Relaxed crystal structures

CrP2N5 (P4/nmm), relaxed in r2SCAN+rVV10:
{"group": "P4/nmm", "origin": 2, "cell": {"a": 6.311, "c": 4.612}, "sites": [["Cr", "2c", 0.25, 0.25, 0.178], ["P", "2a", 0.75, 0.25, 0], ["P", "2b", 0.75, 0.25, 0.5], ["N", "2c", 0.25, 0.25, 0.8452], ["N", "8i", 0.25, 0.5643, 0.2496]]}

CrP2N5 (Pbam), relaxed in r2SCAN+rVV10:
{"group": "Pbam", "cell": {"a": 7.394, "b": 7.952, "c": 2.746}, "sites": [["Cr", "2a", 0, 0, 0], ["P", "4h", 0.1357, 0.3502, 0.5], ["N", "4h", 0.341, 0.4277, 0.5], ["N", "2d", 0, 0.5, 0.5], ["N", "4g", 0.1179, 0.2353, 0]]}

CrP2N5 (C2/c), relaxed in r2SCAN+rVV10:
{"group": "C2/c", "cell": {"a": 8.102, "b": 6.023, "c": 9.823, "beta": 116.65}, "sites": [["Cr", "4e", 0, 0.2758, 0.25], ["P", "8f", 0.1654, 0.0593, 0.0549], ["N", "4c", 0.25, 0.25, 0], ["N", "8f", 0.3094, 0.935, 0.2051], ["N", "8f", -0.0212, 0.1159, 0.084]]}

CrP2N5 (Imm2), relaxed in r2SCAN+rVV10:
{"group": "Imm2", "cell": {"a": 14.579, "b": 2.812, "c": 4.031}, "sites": [["Cr", "2a", 0, 0, 0.112], ["N", "2a", 0, 0, 0.4936], ["N", "4c", 0.0939, 0.5, 0.0209], ["P", "4c", 0.1892, 0.5, 0.8763], ["N", "4c", 0.2192, 0, 0.6599]]}

CrSi2O2N3 (Imm2), relaxed in r2SCAN+rVV10:
{"group": "Imm2", "cell": {"a": 13.852, "b": 2.886, "c": 4.748}, "sites": [["Cr", "2a", 0, 0, 0.112], ["N", "2a", 0, 0, 0.4335], ["O", "4c", 0.0899, 0.5, 0.0131], ["Si", "4c", 0.2075, 0.5, 0.9791], ["N", "4c", 0.2403, 0, 0.8086]]}

CrP2N5 (P-1), relaxed in r2SCAN+rVV10:
{"group": "P-1", "cell": {"a": 7.48, "b": 7.475, "c": 14.87, "alpha": 109.88, "beta": 110.26, "gamma": 110.88}, "sites": [["Cr", "1d", 0.5, 0, 0], ["Cr", "1c", 0, 0.5, 0], ["Cr", "1f", 0.5, 0, 0.5], ["Cr", "1g", 0, 0.5, 0.5], ["Cr", "2i", 0.0002, -0.001, 0.2516], ["P", "2i", 0.7184, 0.4534, 0.1174], ["P", "2i", 0.7204, 0.458, 0.6178], ["P", "2i", 0.2326, 0.7196, 0.2268], ["P", "2i", 0.2356, 0.7261, 0.7283], ["P", "2i", 0.4547, 0.234, 0.3598], ["P", "2i", 0.4554, 0.238, 0.8606], ["N", "2i", 0.65, 0.2767, 0.1589], ["N", "2i", 0.6564, 0.2821, 0.66], ["N", "2i", 0.3171, 0.6501, 0.1398], ["N", "2i", 0.3184, 0.6554, 0.6411], ["N", "2i", 0.2823, 0.3183, 0.3246], ["N", "2i", 0.2816, 0.3213, 0.8246], ["N", "2i", 0.5272, 0.2701, 0.9841], ["N", "2i", 0.5317, 0.2718, 0.4846], ["N", "2i", 0.9657, 0.5292, 0.134], ["N", "2i", 0.9688, 0.5413, 0.6361], ["N", "2i", 0.2686, 0.9673, 0.2652], ["N", "2i", 0.2711, 0.9726, 0.7661], ["N", "2i", 0.0255, 0.0512, -0.0175], ["N", "2i", 0.1762, 0.9435, 0.5007], ["N", "2i", 0.0696, 0.8393, 0.5224]]}

CrP2N5 (C2/m), relaxed in r2SCAN+rVV10:
{"group": "C2/m", "cell": {"a": 7.629, "b": 6.449, "c": 9.301, "beta": 122.33}, "sites": [["Cr", "4i", 0.0006, 0, 0.2533], ["P", "4i", 0.4946, 0, 0.123], ["P", "4i", 0.4991, 0, 0.375], ["N", "4i", 0.3171, 0, 0.4218], ["N", "4i", 0.6826, 0, 0.0842], ["N", "8j", -0.0019, 0.3175, 0.2503], ["N", "4i", 0.0656, 0, 0.0702]]}

CrP2N5 (P-1), relaxed in r2SCAN+rVV10:
{"group": "P-1", "cell": {"a": 8.472, "b": 8.368, "c": 8.692, "alpha": 91.97, "beta": 92.11, "gamma": 90.1}, "sites": [["Cr", "1d", 0.5, 0, 0], ["Cr", "1c", 0, 0.5, 0], ["Cr", "1b", 0, 0, 0.5], ["Cr", "1g", 0, 0.5, 0.5], ["Cr", "1f", 0.5, 0, 0.5], ["Cr", "1e", 0.5, 0.5, 0], ["P", "2i", 0.7314, 0.0042, 0.2265], ["P", "2i", 0.2206, 0.7366, 0.0001], ["P", "2i", -0.0035, 0.2203, 0.7339], ["P", "2i", 0.2299, 0.5017, 0.7231], ["P", "2i", 0.7169, 0.2386, 0.5011], ["P", "2i", 0.4993, 0.721, 0.2352], ["N", "2i", 0.7199, 0.097, 0.0644], ["N", "2i", 0.0598, 0.7241, 0.0977], ["N", "2i", 0.0947, 0.0532, 0.7212], ["N", "2i", 0.2214, 0.594, 0.5607], ["N", "2i", 0.5529, 0.2312, 0.5936], ["N", "2i", 0.5988, 0.5556, 0.2182], ["N", "2i", 0.5979, 0.8718, 0.1744], ["N", "2i", 0.1601, 0.6066, 0.8669], ["N", "2i", 0.8607, 0.1669, 0.6062], ["N", "2i", 0.099, 0.3664, 0.6703], ["N", "2i", 0.6634, 0.1071, 0.3691], ["N", "2i", 0.3663, 0.6719, 0.1043], ["N", "2i", 0.3672, 0.1599, 0.145], ["N", "2i", 0.2733, 0.2611, 0.123], ["N", "2i", 0.186, 0.3689, 0.1127]]}

CrP2N4 (P2/c), relaxed in r2SCAN+rVV10:
{"group": "P2/n", "cell": {"a": 8.284, "b": 8.706, "c": 8.665, "beta": 91.4}, "sites": [["Cr", "2d", 0, 0, 0.5], ["Cr", "2c", 0, 0.5, 0], ["Cr", "2b", 0, 0.5, 0.5], ["P", "2f", 0.25, 0.0018, 0.75], ["P", "2f", 0.25, 0.5103, 0.75], ["P", "4g", -0.0041, 0.7346, 0.2778], ["P", "4g", 0.2075, 0.745, -0.006], ["N", "4g", 0.9182, 0.9039, 0.2957], ["N", "4g", 0.2447, 0.9088, 0.5827], ["N", "4g", 0.1539, 0.6156, 0.8675], ["N", "4g", 0.9513, 0.2868, 0.8992], ["N", "4g", 0.8732, 0.602, 0.336], ["N", "4g", 0.8706, 0.3079, 0.5869]]}

CrP2N5 (P-1), relaxed in r2SCAN+rVV10:
{"group": "P-1", "cell": {"a": 8.505, "b": 8.526, "c": 8.549, "alpha": 92.2, "beta": 91.77, "gamma": 91.72}, "sites": [["Cr", "2i", 0.2362, 0.2387, 0.2598], ["Cr", "2i", 0.2408, 0.7566, 0.7411], ["Cr", "2i", 0.2487, 0.7513, 0.2509], ["P", "2i", 0.0156, 0.5296, 0.2499], ["P", "2i", 0.0306, 0.2505, 0.0139], ["P", "2i", 0.2498, 0.5164, 0.5291], ["P", "2i", 0.2515, 0.9827, 0.9726], ["P", "2i", 0.4711, 0.2499, 0.4843], ["P", "2i", 0.4858, 0.9692, 0.2508], ["N", "2i", 0.0224, 0.6938, 0.1571], ["N", "2i", 0.057, 0.1164, 0.3899], ["N", "2i", 0.071, 0.8639, 0.588], ["N", "2i", 0.085, 0.3852, 0.1461], ["N", "2i", 0.1171, 0.8502, 0.9211], ["N", "2i", 0.1473, 0.5836, 0.3843], ["N", "2i", 0.1539, 0.5285, 0.692], ["N", "2i", 0.193, 0.1527, 0.0299], ["N", "2i", 0.3086, 0.3466, 0.474], ["N", "2i", 0.344, 0.9744, 0.8076], ["N", "2i", 0.3558, 0.9145, 0.1151], ["N", "2i", 0.384, 0.6485, 0.5847], ["N", "2i", 0.4165, 0.1136, 0.3543], ["N", "2i", 0.4448, 0.5315, 0.0027], ["N", "2i", 0.4741, 0.8057, 0.3451]]}

CrP2N5 (P1), relaxed in r2SCAN+rVV10:
{"group": "P1", "cell": {"a": 7.569, "b": 7.42, "c": 7.202, "alpha": 106.87, "beta": 109.94, "gamma": 114.09}, "sites": [["Cr", "1a", 0.42, 0, 0], ["Cr", "1a", 0.0306, 0.6163, -0.0001], ["Cr", "1a", 0.0018, 0.0243, 0.4927], ["P", "1a", 0.7136, 0.473, 0.2257], ["P", "1a", 0.2263, 0.7541, 0.4443], ["P", "1a", 0.4607, 0.2663, 0.7153], ["P", "1a", 0.2936, 0.5707, 0.7665], ["P", "1a", 0.7755, 0.2881, 0.5515], ["P", "1a", 0.5446, 0.7784, 0.2811], ["N", "1a", 0.6699, 0.291, 0.3169], ["N", "1a", 0.3069, 0.672, 0.2718], ["N", "1a", 0.3023, 0.3605, 0.6419], ["N", "1a", 0.3298, 0.7572, 0.6812], ["N", "1a", 0.6992, 0.3816, 0.7251], ["N", "1a", 0.7064, 0.6877, 0.3496], ["N", "1a", 0.5098, 0.2831, 0.9611], ["N", "1a", 0.957, 0.5798, 0.2452], ["N", "1a", 0.2726, 1.0044, 0.5157], ["N", "1a", 0.4853, 0.7613, 0.0336], ["N", "1a", 0.0452, 0.4616, 0.7383], ["N", "1a", 0.7315, 0.0407, 0.481], ["N", "1a", 0.1736, 0.8823, 0.0141], ["N", "1a", -0.0619, 0.0773, 0.1168], ["N", "1a", 0.9246, 1.1448, 0.9998]]}

CrP2N5 (P21/c), relaxed in r2SCAN+rVV10:
{"group": "P2_1/c", "cell": {"a": 4.746, "b": 9.638, "c": 8.948, "beta": 118.72}, "sites": [["Cr", "4e", 0.1539, 0.1294, 0.3125], ["P", "4e", 0.2698, 0.6471, 0.6051], ["P", "4e", 0.4051, 0.1528, 0.1024], ["N", "4e", 0.0553, 0.0165, 0.4588], ["N", "4e", 0.0836, 0.2014, 0.9278], ["N", "4e", 0.2846, 0.6534, 0.4255], ["N", "4e", 0.3195, 0.0116, 0.1745], ["N", "4e", 0.4574, 0.2512, 0.2606]]}

CrP2N5 (P21/c), relaxed in HSE06+D3:
{"group": "P2_1/c", "cell": {"a": 4.747, "b": 9.627, "c": 8.963, "beta": 118.73}, "sites": [["Cr", "4e", 0.1533, 0.1354, 0.3071], ["P", "4e", 0.2764, 0.6452, 0.6092], ["P", "4e", 0.3991, 0.1539, 0.0979], ["N", "4e", 0.0467, 0.0177, 0.4574], ["N", "4e", 0.0756, 0.1999, 0.9248], ["N", "4e", 0.2957, 0.6539, 0.4326], ["N", "4e", 0.3231, 0.0141, 0.1754], ["N", "4e", 0.4507, 0.2562, 0.2524]]}

CrP2N5 (P-1), relaxed in HSE06+D3:
{"group": "P-1", "cell": {"a": 8.482, "b": 8.528, "c": 8.501, "alpha": 92.33, "beta": 91.76, "gamma": 92.06}, "sites": [["Cr", "2i", 0.2519, 0.2516, 0.2482], ["Cr", "2i", 0.2576, 0.7447, 0.7582], ["Cr", "2i", 0.2496, 0.75, 0.2514], ["P", "2i", 0.0156, 0.5296, 0.249], ["P", "2i", 0.0305, 0.2502, 0.0129], ["P", "2i", 0.2501, 0.5154, 0.53], ["P", "2i", 0.2504, 0.9837, 0.9717], ["P", "2i", 0.4695, 0.2502, 0.4852], ["P", "2i", 0.4843, 0.9702, 0.251], ["N", "2i", 0.0242, 0.694, 0.1579], ["N", "2i", 0.0464, 0.1179, 0.3955], ["N", "2i", 0.0745, 0.8607, 0.5705], ["N", "2i", 0.0855, 0.3869, 0.1436], ["N", "2i", 0.1158, 0.8509, 0.9198], ["N", "2i", 0.1474, 0.5816, 0.385], ["N", "2i", 0.1554, 0.5262, 0.6942], ["N", "2i", 0.1937, 0.1549, 0.0245], ["N", "2i", 0.3071, 0.3456, 0.4746], ["N", "2i", 0.3468, 0.972, 0.8092], ["N", "2i", 0.3517, 0.916, 0.1167], ["N", "2i", 0.3866, 0.646, 0.5842], ["N", "2i", 0.4158, 0.1145, 0.3541], ["N", "2i", 0.4484, 0.5363, 0.0003], ["N", "2i", 0.4751, 0.8068, 0.3447]]}
